Relaxed surfaces of Al2Mo3O12 (Pbcn)

Miller indices refer to the conventional cell with roughly a = 12.5 Å, b = 9.0 Å, c = 9.1 Å. A slab's termination, or an adsorbate's site, needn't be the most stable one. Unless it was free, the lattice is the bulk crystal's, which may come from another functional.

A (211) slab (24 Al, 36 Mo and 144 O atoms), relaxed in r2SCAN with the first 98 atoms held:
204
Lattice="12.8538 0 0 -0.1169 17.9578 0 0 0 29.9961" pbc="T T F"
O 8.551 11.367 11.464
Mo 11.137 5.197 11.741
O 11.322 6.949 11.721
Mo 1.815 7.813 11.732
O 7.136 5.516 11.793
O 2.534 14.443 11.844
O 4.365 16.653 11.778
O 10.922 0.519 12.032
O 10.771 9.563 11.968
O 1.679 3.687 12.112
O 1.653 11.939 12.233
O 5.367 7.704 12.311
Mo 6.615 1.865 12.447
O 8.064 13.795 12.476
Mo 9.54 10.587 12.698
Mo 3.314 15.688 12.81
O 4.79 12.479 13.032
Mo 6.356 6.451 13.061
O 7.604 0.612 13.197
O 11.201 14.336 13.275
O 11.292 4.629 13.396
O 2.049 7.798 13.476
O 2.083 16.711 13.54
O 5.835 2.8 13.715
O 8.489 9.622 13.73
O 10.32 11.831 13.664
Mo 11.156 0.503 13.776
O 1.648 1.367 13.787
Mo 1.834 3.12 13.767
O 5.305 5.396 14
Mo 1.467 11.876 13.985
O 4.303 14.907 14.044
O 7.587 7.156 14.102
Mo 7.855 14.326 14.139
O 7.621 16.069 14.166
O 12.468 17.526 14.215
O 11.365 2.153 14.347
O 3.397 3.569 14.43
O 1.622 10.207 14.512
O 12.757 12.527 14.451
O 9.637 17.744 14.565
O 2.734 12.862 14.713
O 0.567 3.823 14.771
Al 4.603 13.196 14.79
Al 11.032 13.198 14.788
O 6.453 13.519 14.836
O 10.055 7.811 14.934
Al 1.363 17.785 14.887
Al 7.787 17.782 14.889
Al 5.122 3.89 15.109
Al 11.552 3.892 15.107
O 9.284 13.863 15.062
O 0.032 8.156 15.16
Al 1.883 8.478 15.206
Al 8.307 8.476 15.208
O 5.918 17.851 15.225
O 3.752 8.813 15.283
O 9.702 3.93 15.431
O 6.582 9.148 15.546
O 4.863 11.467 15.485
O 3.205 0.147 15.566
O 8.091 1.564 15.649
O 6.871 4.148 15.781
O 11.718 5.605 15.83
Mo 11.484 7.349 15.857
O 11.752 14.519 15.894
O 2.183 6.767 15.952
Mo 5.018 9.799 16.012
O 1.181 16.278 15.996
Mo 4.768 0.597 16.229
O 4.954 2.35 16.209
Mo 8.3 3.214 16.22
O 0.768 0.916 16.281
O 9.019 9.843 16.332
O 10.85 12.053 16.266
O 4.403 4.964 16.456
O 4.437 13.877 16.52
O 8.048 17.045 16.6
O 8.138 7.339 16.721
O 11.852 3.104 16.799
Mo 0.13 15.223 16.935
O 1.696 9.196 16.964
Mo 3.172 5.987 17.186
Mo 9.799 11.088 17.298
Mo -0.013 1.852 17.549
O 11.275 7.879 17.52
O 1.118 13.97 17.685
O 4.833 9.736 17.763
O 4.923 0.029 17.884
O 8.534 3.198 17.964
O 8.568 12.111 18.028
O 2.12 5.022 18.218
O 3.952 7.232 18.152
O 12.203 16.158 18.203
Mo 4.671 13.861 18.264
O 8.017 14.725 18.275
Mo 8.202 16.478 18.256
O 10.788 10.308 18.532
O 9.376 1.834 6.868
O 0.257 10.799 6.979
O 4.724 5.19 7.47
O 8.143 8.269 7.624
O 7.91 16.185 7.592
O 1.428 0.801 7.674
Mo 9.088 1.833 8.528
O 11.334 12.2 8.543
Mo 12.632 11.098 8.572
O 7.848 0.635 8.927
O 8.519 3.455 9.056
Mo 4.609 5.234 9.143
Mo 8.156 7.79 9.233
Mo 7.757 16.437 9.232
Mo 1.484 0.918 9.34
O 7.888 6.036 9.305
O 12.028 9.515 9.332
O 10.589 1.288 9.406
O 1.188 11.929 9.477
O 2.97 4.614 9.628
O 5.967 16.891 9.642
O 4.773 6.944 9.686
O 1.294 2.644 9.753
O 3.144 0.237 9.865
O 5.933 4.262 9.86
O 7.807 14.714 9.882
O 9.387 16.914 9.926
O 0.041 0.044 9.977
O 9.771 8.138 9.96
O 6.772 8.599 10.101
Al 7.76 4.486 10.3
Al 10.943 17.784 10.329
O 3.591 12.619 10.425
Al 4.664 17.752 10.397
Al 1.413 4.348 10.475
O 6.46 12.637 10.627
O 12.426 4.555 10.662
Al 5.06 8.431 10.686
Al 11.405 8.549 10.654
Al 1.771 12.938 10.766
Al 8.215 13.243 10.796
O 10.054 13.527 10.776
O 3.195 8.57 10.914
O 0.13 13.763 11.042
O 9.566 4.788 11.11
O 1.587 6.164 11.139
O 11.442 16.093 11.065
O 5.043 10.246 11.164
O 5.396 1.189 11.325
Mo 4.976 11.995 11.329
O 0.343 8.676 11.373
O 7.648 2.938 11.547
Mo 11.41 14.412 11.515
O 11.808 0.779 18.449
Mo 7.93 7.263 18.482
O 6.142 12.999 18.623
O 1.206 2.527 18.671
Mo 1.509 9.679 18.667
O 1.443 11.429 18.832
O 7.897 5.581 18.931
O 4.898 15.51 18.857
O 9.773 16.886 18.886
O 6.355 7.912 18.954
O 3.29 13.105 19.082
O 9.285 8.148 19.22
Al 11.124 8.431 19.2
Al 4.714 8.736 19.23
Al 7.934 13.126 19.342
Al 1.425 13.243 19.31
O 6.913 17.119 19.334
O 0.026 9.037 19.369
Al 5.072 17.326 19.522
Al 1.821 3.923 19.6
O 2.894 9.055 19.571
Al 8.396 3.891 19.667
Al 11.579 17.189 19.697
O 12.567 13.076 19.895
O 6.561 3.672 20.02
O 9.568 13.537 20.036
O 3.459 3.48 20.131
O 9.952 4.761 20.07
O 11.532 6.96 20.114
O 0.552 17.413 20.136
O 5.309 1.073 20.243
O 1.712 14.731 20.311
O 0.518 4.784 20.354
O 3.516 17.061 20.368
O 5.297 9.746 20.519
O 8.867 2.428 20.59
Mo 5.118 2.799 20.656
O 7.311 12.16 20.664
O 11.451 15.639 20.691
Mo 11.582 5.238 20.764
Mo 11.183 13.884 20.763
O 10.937 0.262 20.941
Mo 1.876 16.44 20.853
O 11.608 3.081 21.069
Mo 6.707 10.577 21.424
Mo 10.368 1.884 21.468
O 8.005 9.475 21.453
O 5.175 2.915 22.322
O 11.429 5.49 22.404
O 11.196 13.405 22.372
O 1.761 16.485 22.526
O 6.228 10.876 23.017
O 10.08 1.883 23.128

A (112) slab (24 Al, 36 Mo and 144 O atoms), relaxed in r2SCAN with the first 88 atoms held:
204
Lattice="15.464 0 0 4.877 17.2833 0 0 0 28.2585" pbc="T T F"
O 5.591 0.256 11.621
O 10.135 11.305 11.615
O 11.87 13.342 11.619
O 11.697 6.495 11.842
O 12.644 3.107 11.891
O 3.383 4.807 11.869
O 7.449 8.732 12.046
Al 4.767 14.592 11.962
O 14.135 15.068 11.952
Mo 13.546 13.421 12.142
Mo 1.501 0.446 12.24
O 7.598 5.135 12.336
O 5.789 16.082 12.43
Al 15.157 16.558 12.42
O 3.351 7.372 12.541
O 11.664 9.06 12.514
O 17.867 10.76 12.491
O 3.178 0.525 12.763
O 4.912 2.562 12.767
O 16.608 5.918 12.823
O 9.457 13.611 12.761
O 11.333 0.784 12.924
O 5.906 13.45 12.95
Al 12.719 7.574 12.972
Mo 10.592 10.358 13.031
O 0.534 1.548 13.216
Al 4.978 0.764 13.347
Mo 12.187 2.256 13.366
O 16.342 15.457 13.381
O 13.799 6.088 13.457
O 19.151 14.813 13.509
O 6.781 10.805 13.599
O 9.175 9.686 13.827
O 13.638 12.905 13.826
O 6.736 0.976 13.938
O 5.617 8.433 13.942
Al 7.417 9.062 13.898
O 9.888 16.24 13.868
Mo 7.652 5.577 14.035
Mo 15.384 5.577 14.035
O 14.103 16.804 13.956
Mo 3.94 7.929 14.102
O 13.771 8.692 14.103
O 17.189 12.807 14.053
O 8.03 7.29 14.205
O 11.447 11.405 14.155
Mo 5.814 12.167 14.156
Mo 9.834 14.52 14.223
Mo 17.566 14.52 14.223
O 13.605 1.837 14.321
O 11.115 3.293 14.302
O 4.137 11.664 14.316
O 15.33 3.857 14.39
O 11.58 7.192 14.433
O 16.043 10.41 14.431
Al 17.801 11.035 14.36
O 6.067 5.284 14.749
O 2.973 9.292 14.659
O 11.419 14.009 14.801
Mo 8.154 0.558 14.892
Al 15.363 2.05 14.912
O 8.876 4.64 14.877
O 4.343 1.266 15.042
Mo 14.626 9.739 15.228
O 9.008 2.03 15.335
O 3.848 6.647 15.309
Al 12.499 12.523 15.286
O 8.61 14.179 15.435
O 15.429 0.251 15.491
O 1.699 2.288 15.496
O 15.762 6.486 15.497
O 13.554 11.037 15.745
O 6.403 12.725 15.718
Al 10.061 3.538 15.838
O 3.965 4.015 15.828
O 7.351 9.337 15.768
O 17.62 14.962 15.922
Mo 3.376 2.367 16.018
Mo 11.672 6.676 16.116
O 17.769 11.365 16.212
O 11.083 5.029 16.306
Al 4.987 5.505 16.297
O 13.521 13.602 16.417
O 6.371 15.29 16.39
O 12.574 16.99 16.367
O 14.75 2.558 16.637
O 13.349 6.755 16.639
O 15.083 8.792 16.644
O 3.031 6.845 7.038
O 15.75 4.777 7.557
O 4.16 9.287 8.136
O 7.309 14.281 8.104
O 1.709 2.529 8.437
Mo 2.972 7.857 8.387
O 17.722 16.011 8.535
O 8.945 0.914 8.604
O 16.811 8.459 8.578
O 5.955 11.835 8.662
Mo 16.049 3.917 8.959
O 11.474 7.064 9.032
Al 5.352 10.21 8.965
O 11.381 16.864 9.085
O 14.532 6.794 9.208
O 3.711 0.024 9.319
O 6.767 9.271 9.27
Al 2.666 1.443 9.39
Mo 6.902 13.243 9.359
O 14.515 3.238 9.589
O 14.734 9.838 9.641
O 12.27 4.504 9.682
O 11.032 2.233 9.881
O 3.313 6.882 9.874
O 17.104 11.649 9.888
O 13.297 1.048 10.149
Mo 9.347 1.663 10.054
Al 12.784 2.82 10.098
O 7.278 6.496 10.07
O 9.373 8.427 10.102
Al 15.435 11.271 10.08
Mo 10.099 16.621 10.131
Mo 17.821 16.569 10.126
O 3.771 2.56 10.185
O 16.836 4.969 10.186
Mo 11.255 5.883 10.209
Mo 15.032 8.04 10.216
O 8.435 12.741 10.187
O 8.22 3.071 10.322
O 9.544 5.303 10.275
Mo 7.726 8.205 10.378
O 10.006 14.837 10.438
O 1.407 0.926 10.537
O 4.404 10.555 10.493
O 5.857 14.136 10.477
O 5.962 4.302 10.601
Al 7.83 4.811 10.57
O 16.255 16.255 10.924
O 19.113 15.654 10.984
O 16.546 7.645 11.052
Mo 18.501 11.511 11.061
O 14.584 12.365 11.073
Al 9.923 13.136 11.136
Al 2.284 6.257 11.278
O 9.237 0.475 11.404
Mo 4.562 3.599 11.38
O 19.079 13.075 11.491
O 13.9 8.006 11.58
O 11.318 12.091 16.678
O 6.139 7.022 16.768
O 11.104 2.339 16.854
Mo 5.192 16.498 16.879
Al 7.47 13.84 16.98
Al 15.295 6.961 17.122
O 10.634 7.731 17.186
Mo 6.718 8.586 17.197
O 8.672 12.452 17.206
O 8.963 3.842 17.335
O 6.105 4.443 17.275
O 3.47 1.887 17.721
Al 17.388 15.286 17.689
O 19.256 15.795 17.658
O 15.212 5.26 17.821
O 3.897 5.961 17.782
O 5.35 9.542 17.765
Mo 17.492 11.892 17.881
O 16.998 17.026 17.937
Mo 10.186 12.056 18.043
Mo 13.963 14.214 18.049
O 15.674 14.794 17.983
O 1.106 0.254 18.073
O 7.044 1.766 18.109
Mo 7.397 3.528 18.133
Mo 15.119 3.476 18.128
O 16.783 7.356 18.072
O 8.382 15.128 18.073
Mo 10.994 1.151 18.204
Al 9.783 8.826 18.178
O 15.845 11.67 18.157
O 17.94 13.601 18.188
Al 12.434 17.277 18.16
O 9.309 0.581 18.377
O 8.114 8.448 18.37
O 6.441 13.214 18.385
O 10.484 10.259 18.617
O 12.948 15.592 18.576
O 10.703 16.859 18.669
Al 2.211 1.371 18.869
O 1.166 2.79 18.939
Mo 2.852 6.854 18.899
O 18.451 10.826 18.988
O 10.686 13.303 19.051
O 13.837 3.233 19.174
O 13.744 13.032 19.226
Al 4.402 9.887 19.294
Mo 9.169 16.18 19.3
O 3.799 8.262 19.597
O 11.396 1.899 19.655
O 7.496 4.086 19.723
O 8.408 11.638 19.681
O 3.168 0.285 19.822
Mo 6.782 12.24 19.871
O 5.594 10.81 20.122
O 2.445 5.816 20.154
O 9.469 15.32 20.702
O 6.724 13.252 21.22

A (011) slab (16 Al, 24 Mo and 96 O atoms), relaxed in r2SCAN with the first 74 atoms held:
136
Lattice="12.541 0 0 0 12.8538 0 0 0 29.6584" pbc="T T F"
O 7.059 1.505 11.505
Mo 1.821 4.554 11.499
O 8.027 8.372 11.631
O 4.514 10.733 11.6
Mo 10.72 1.698 11.732
O 5.482 4.746 11.727
O 2.159 1.001 11.982
O 1.21 7.9 12.11
O 0.261 4.763 12.281
O 10.382 0.269 12.708
O 3.058 4.32 12.728
O 10.784 3.099 12.796
O 9.329 10.654 12.82
Al 11.043 4.95 12.995
Mo 8.092 9.423 13.043
Al 11.043 11.374 12.992
Mo 6.271 1.35 13.067
O 11.331 6.819 13.181
O 11.753 9.649 13.237
O 0.261 12.086 13.186
O 5.482 12.641 13.208
O 5.061 2.617 13.264
O 6.531 10.203 13.259
Mo 1.821 0.013 13.402
Al 4.772 4.486 13.45
Mo 0 8.085 13.378
Al 4.772 10.916 13.453
O 4.514 6.336 13.649
O 3.058 11.635 13.625
O 9.329 5.116 13.717
O 4.111 9.167 13.737
O 6.531 4.673 14.164
O 7.48 1.536 14.335
O 8.43 8.434 14.463
O 11.753 4.689 14.718
Mo 4.449 7.738 14.713
O 1.757 1.064 14.814
O 10.784 11.556 14.845
Mo 8.092 4.882 14.946
O 0.788 7.931 14.94
O 4.111 4.186 15.195
O 5.061 11.084 15.323
O 6.01 7.947 15.495
O 8.43 3.453 15.922
O 3.212 7.504 15.942
O 9.483 0.985 16.033
O 8.027 6.284 16.01
Al 7.769 1.704 16.206
Al 7.769 8.134 16.209
Mo 0 4.535 16.28
Mo 10.72 12.607 16.256
O 6.01 2.417 16.399
O 0.788 2.971 16.421
O 7.48 10.003 16.394
O 12.28 0.534 16.472
O 1.21 5.801 16.477
O 7.059 12.833 16.451
Mo 4.449 3.197 16.616
Mo 6.271 11.27 16.591
Al 1.498 1.246 16.666
Al 1.498 7.67 16.663
O 3.212 1.966 16.838
O 9.483 8.3 16.93
O 1.757 9.521 16.862
O 2.159 12.351 16.95
O 12.28 7.857 17.377
O 11.331 4.72 17.549
O 10.382 11.619 17.676
O 7.059 7.874 17.931
Mo 1.821 10.922 17.926
O 4.514 4.248 18.027
O 8.027 1.887 18.058
Mo 10.72 8.066 18.159
O 5.482 11.115 18.154
O 6.56 11.203 7.24
O 9.228 11.601 7.156
Mo 7.919 11.443 8.212
O 11.781 11.144 8.343
O 10.768 5.295 8.456
O 4.099 10.626 8.846
O 4.863 4.943 9.028
O 7.711 0.278 9.092
O 8.16 9.898 9.225
O 9.414 7.517 9.521
O 7.169 3.4 9.62
O 1.247 12.688 9.675
Mo 10.75 6.354 9.763
O 12.375 7.196 9.831
Al 7.733 8.254 9.837
Mo 0.099 11.207 9.773
Al 7.789 1.777 9.902
O 7.091 6.424 9.86
O 5.954 8.762 9.92
O 0.928 9.643 9.982
Mo 6.177 4.902 10.076
O 3.128 8.356 10.202
Mo 4.419 9.634 10.163
Al 1.424 7.88 10.332
Al 1.391 1.387 10.446
O 1.841 3.104 10.369
O 9.487 1.965 10.5
O 2.087 5.986 10.556
O 12.248 1.607 10.886
O 11.466 11.365 11.118
O 10.496 5.348 11.235
O 2.045 7.272 18.423
O 1.075 1.255 18.54
O 0.293 11.013 18.773
O 10.454 6.634 19.102
O 3.054 10.655 19.158
Al 11.15 11.233 19.212
Al 11.117 4.74 19.326
O 10.7 9.516 19.29
Mo 8.122 2.986 19.495
O 9.413 4.264 19.457
Mo 6.364 7.718 19.583
O 11.613 2.977 19.676
O 6.587 3.858 19.739
Al 4.808 4.366 19.821
O 0.166 5.424 19.828
O 5.45 6.196 19.798
Al 4.752 10.843 19.757
Mo 12.442 1.413 19.885
Mo 1.791 6.266 19.895
O 5.372 9.22 20.039
O 11.294 12.786 19.983
O 3.127 5.103 20.138
O 4.381 2.722 20.434
O 7.678 7.677 20.63
O 4.83 12.342 20.566
O 8.442 1.994 20.813
O 1.773 7.325 21.202
O 0.76 1.476 21.315
Mo 4.622 1.177 21.447
O 5.981 1.417 22.418
O 3.313 1.019 22.502

A (001) slab (16 Al, 24 Mo and 96 O atoms), relaxed in r2SCAN with the first 86 atoms held:
136
Lattice="9.0476 0 0 0 12.541 0 0 0 35.2597" pbc="T T F"
O 5.743 0.788 11.855
Mo 0.922 1.821 11.879
Mo 5.446 4.449 11.879
O 1.22 5.482 11.855
O 8.235 7.48 12.304
O 3.711 11.331 12.304
O 5.759 8.43 12.549
O 1.235 10.382 12.549
Mo 4.743 0 13.065
Mo 0.219 6.271 13.065
O 1.235 2.159 13.581
O 5.759 4.111 13.581
O 3.711 1.21 13.826
O 8.235 5.061 13.826
O 1.22 7.059 14.274
Mo 5.446 8.092 14.251
Mo 0.922 10.72 14.251
O 5.743 11.753 14.274
O 3.704 8.027 14.498
O 8.228 10.784 14.498
O 6.149 6.531 14.653
O 1.625 12.28 14.653
Al 2.264 1.498 15.023
Al 6.788 4.772 15.023
O 6.155 9.329 15.282
O 1.631 9.483 15.282
O 7.417 3.058 15.412
O 2.893 3.212 15.412
Al 2.26 7.769 15.672
Al 6.784 11.043 15.672
O 7.423 0.261 16.042
O 2.899 6.01 16.042
O 0.82 1.757 16.197
O 5.344 4.514 16.197
O 3.304 0.788 16.42
Mo 8.125 1.821 16.444
Mo 3.601 4.449 16.444
O 7.828 5.482 16.42
O 0.812 7.48 16.869
O 5.336 11.331 16.869
O 3.289 8.43 17.114
O 7.812 10.382 17.114
Mo 4.305 0 17.63
Mo 8.829 6.271 17.63
O 7.812 2.159 18.146
O 3.289 4.111 18.146
O 5.336 1.21 18.391
O 0.812 5.061 18.391
O 7.828 7.059 18.839
Mo 3.601 8.092 18.816
Mo 8.125 10.72 18.816
O 3.304 11.753 18.839
O 5.344 8.027 19.063
O 0.82 10.784 19.063
O 2.899 6.531 19.218
O 7.423 12.28 19.218
Al 6.784 1.498 19.588
Al 2.26 4.772 19.588
O 2.893 9.329 19.847
O 7.417 9.483 19.847
O 1.631 3.058 19.978
O 6.155 3.212 19.978
Al 6.788 7.769 20.237
Al 2.264 11.043 20.237
O 1.625 0.261 20.607
O 6.149 6.01 20.607
O 8.228 1.757 20.762
O 3.704 4.514 20.762
O 5.743 0.788 20.985
Mo 0.922 1.821 21.009
Mo 5.446 4.449 21.009
O 1.22 5.482 20.985
O 8.235 7.48 21.434
O 3.711 11.331 21.434
O 5.759 8.43 21.679
O 1.235 10.382 21.679
Mo 4.743 0 22.195
Mo 0.219 6.271 22.195
O 1.235 2.159 22.711
O 5.759 4.111 22.711
O 3.711 1.21 22.956
O 8.235 5.061 22.956
O 1.22 7.059 23.405
Mo 5.446 8.092 23.381
Mo 0.922 10.72 23.381
O 5.743 11.753 23.405
O 8.401 5.807 7.177
O 3.421 8.179 8.033
O 7.849 10.421 8.063
Mo 8.716 5.626 8.824
O 1.505 5.358 9.079
O 7.968 4.174 9.354
Mo 8.035 10.993 9.622
O 7.219 0.136 9.699
Mo 3.775 8.358 9.661
O 8.029 7.059 9.765
O 5.535 8.216 9.858
O 0.735 11.14 9.955
O 3.093 9.939 10.243
Al 2.383 5.34 10.553
O 3.081 6.983 10.586
Al 6.825 1.523 10.693
O 6.044 3.121 10.818
O 7.453 9.741 10.759
O 1.524 3.082 10.897
Al 6.967 7.924 10.945
Al 2.13 11.107 11.151
O 1.827 0.348 11.422
O 3.72 4.537 11.448
O 6.167 5.956 11.462
O 8.209 1.693 11.717
O 3.685 7.963 23.542
O 6.351 6.618 23.838
O 8.244 10.807 23.812
O 1.643 12.226 23.797
Al 6.654 4.837 24.109
Al 2.443 1.654 24.315
O 1.52 9.391 24.442
O 6.048 9.352 24.363
O 2.93 3.47 24.5
Al 2.301 7.794 24.566
O 7.605 0.713 24.674
Al 6.907 11.611 24.707
O 7.617 3.669 25.017
O 5.259 4.87 25.305
O 1.011 1.946 25.402
O 3.505 0.788 25.495
Mo 8.298 2.088 25.598
Mo 3.511 4.722 25.637
O 2.695 6.407 25.561
O 3.444 10.445 25.906
O 6.029 11.628 26.181
Mo 4.193 11.896 26.436
O 7.945 1.909 27.226
O 3.325 4.15 27.197
O 3.878 12.078 28.083

A (121) slab (24 Al, 36 Mo and 144 O atoms), relaxed in r2SCAN with the first 82 atoms held:
204
Lattice="15.5125 0 0 -4.7649 17.3145 0 0 0 27.8091" pbc="T T F"
O 4.607 11.878 11.458
O 8.676 6.053 11.646
O 8.57 11.736 11.554
O 1.981 15.549 11.619
O 4.754 16.25 11.646
Al 0.98 0.143 11.651
O 4.149 5.841 11.776
O 5.989 2.049 12.176
O 1.462 1.837 12.306
Al 9.159 7.747 12.301
O 0.619 8.954 12.306
O 3.393 9.655 12.333
O -3.196 13.468 12.398
O 0.767 13.327 12.494
O 6.08 14.093 12.511
Al 6.394 15.956 12.576
O 11.407 0.505 12.654
Mo 11.482 2.257 12.754
O 14.094 4.926 12.805
O 15.109 0.019 12.934
O 9.63 9.473 12.941
Mo 4.804 12.926 12.859
O -2.581 16.654 12.892
O -1.92 9.323 13.024
O 2.284 4.456 13.111
Mo 9.1 11.143 13.127
O 3.306 13.799 13.148
Mo 2.118 8.815 13.215
Al 1.667 14.761 13.308
O 2.511 7.114 13.427
O 10.315 6.946 13.53
O 0.052 15.681 13.482
O 8.009 15.693 13.475
O 10.056 2.879 13.582
Al 3.667 5.656 13.583
O 7.762 7.683 13.56
O 12.908 2.714 13.684
Mo 1.555 2.95 13.668
O 4.871 4.185 13.735
O 10.449 12.104 13.712
Mo 5.896 2.757 13.786
Mo 9.616 16.154 14.023
O 5.064 6.807 14.098
O 10.641 14.726 14.074
Mo -1.555 15.961 14.141
O 2.604 16.197 14.126
O 7.751 11.228 14.249
Al 11.846 13.255 14.226
O 5.456 16.032 14.227
O -0.052 3.23 14.327
O 7.503 3.218 14.335
O 5.198 11.965 14.28
O -2.511 11.797 14.382
Al 13.846 4.15 14.501
Mo -2.118 10.096 14.594
O 12.206 5.112 14.661
Mo 6.413 7.768 14.682
O -2.284 14.455 14.698
O 1.92 9.588 14.785
O 5.168 1.578 14.875
O 2.581 2.257 14.917
Mo 10.708 5.985 14.95
O 5.883 9.438 14.868
O 1.418 13.985 15.004
Mo 4.03 16.654 15.055
O 8.87 1.091 15.155
Al 9.119 2.955 15.233
O 9.433 4.818 15.298
O -0.767 5.584 15.315
O 3.196 5.443 15.411
O 12.12 9.256 15.476
O -0.619 9.957 15.503
Al 6.354 11.164 15.508
O -1.462 17.074 15.503
O 9.523 16.862 15.633
O 11.363 13.07 16.033
Al 3.785 1.453 16.158
O 10.758 2.661 16.163
O 13.532 3.362 16.19
O 6.836 12.858 16.163
O 6.943 7.175 16.255
O 10.905 7.033 16.351
O 1.241 9.191 7.319
O 15.168 1.208 7.521
O 2.949 1.354 7.91
O 6.568 15.616 8.259
O 7.028 8.22 8.404
O 11.519 8.421 8.406
O 1.377 6.628 8.601
O -0.51 16.145 8.595
O 0.299 3.646 8.739
Mo 1.348 8.463 8.827
Mo 14.863 2.085 8.905
O 13.106 2.666 8.901
O 9.201 16.169 8.902
O 7.871 5.56 9.018
O 4.839 6.4 9.128
O 7.747 10.793 9.139
Mo 3.677 0.524 9.174
Al -0.76 14.598 9.18
O 3.423 15.536 9.235
Al 1.286 4.997 9.254
O 8.223 13.436 9.265
Mo 7.818 15.253 9.351
O 10.481 4.616 9.46
O 2.871 4.399 9.594
O 10.284 10.675 9.642
O 0.365 13.392 9.597
O 5.114 1.407 9.696
Al 12.016 3.817 9.668
O -0.1 8.935 9.75
O 2.727 9.195 9.707
Mo 6.987 9.279 9.706
O -2.308 14.103 9.661
Al 8.958 11.945 9.796
Mo 11.275 9.185 9.889
O 5.674 3.856 10.143
O 13.169 5.121 10.07
Mo 8.821 4.93 10.24
Mo 4.434 5.141 10.166
O 5.265 9.669 10.152
O 7.572 0.793 10.313
O -0.099 1.17 10.337
O 10.534 13.12 10.255
O 2.483 0.233 10.454
Al 6.584 2.291 10.494
O -2.621 9.674 10.526
O 8.102 3.34 10.666
Al 3.772 10.35 10.733
O 2.219 11.517 10.727
Mo 3.269 16.389 10.682
O 0.472 5.41 10.801
Mo -3.709 14.106 10.843
O 10.503 7.997 10.983
Mo 0.719 12.333 11.048
O -4.265 15.755 11.033
O 7.324 15.797 11.015
O 11.619 2.969 11.145
O 7.903 8.609 11.087
Mo -1.2 5.732 11.283
Al -1.05 9.271 11.322
O -0.523 11.141 11.311
O -1.431 7.437 11.448
O 1.431 11.475 16.362
O 0.523 7.77 16.498
Al 1.05 9.64 16.488
Mo 1.2 13.179 16.527
O 7.609 10.302 16.722
O 3.893 15.942 16.664
O 8.189 3.114 16.795
O 4.265 3.156 16.776
Mo -0.719 6.578 16.761
O 5.009 10.914 16.827
Mo 3.709 4.805 16.966
O -0.472 13.501 17.008
Mo 12.244 2.522 17.127
O 13.293 7.394 17.082
Al 11.74 8.561 17.077
O 7.411 15.571 17.143
O 2.621 9.237 17.284
Al 8.928 16.62 17.315
O 2.282 1.363 17.355
O 4.864 0.427 17.472
O 12.705 0.803 17.496
O 4.978 5.791 17.554
Mo 11.079 13.77 17.643
Mo 6.692 13.981 17.569
O 10.247 9.242 17.657
O 2.344 13.79 17.739
O 9.838 15.055 17.666
Mo 4.238 9.726 17.92
Al 6.555 6.966 18.013
O 15.163 0.189 18.113
O 2.308 4.808 18.148
Mo 8.525 9.632 18.103
O 12.786 9.716 18.102
O 0.1 9.976 18.059
Al 3.496 15.094 18.141
O -0.365 5.519 18.212
O 5.228 8.236 18.167
O -2.871 14.512 18.215
O 5.031 14.295 18.349
Mo 7.694 3.658 18.458
O 7.289 5.475 18.544
Mo 1.088 1.072 18.635
O 12.09 3.375 18.574
Al 0.76 4.313 18.629
Al -1.286 13.914 18.555
O 7.766 8.118 18.67
O 10.674 12.511 18.681
O 7.641 13.351 18.791
O 6.311 2.742 18.907
O 2.407 16.245 18.908
Mo 0.649 16.826 18.904
Mo -1.348 10.448 18.982
O -0.299 15.265 19.07
O 0.51 2.766 19.214
O -1.377 12.283 19.209
O 3.994 10.491 19.403
O 8.485 10.691 19.405
O 8.944 3.295 19.551
O 1.816 0.242 19.899
O 5.11 0.389 20.288
O -1.241 9.72 20.49
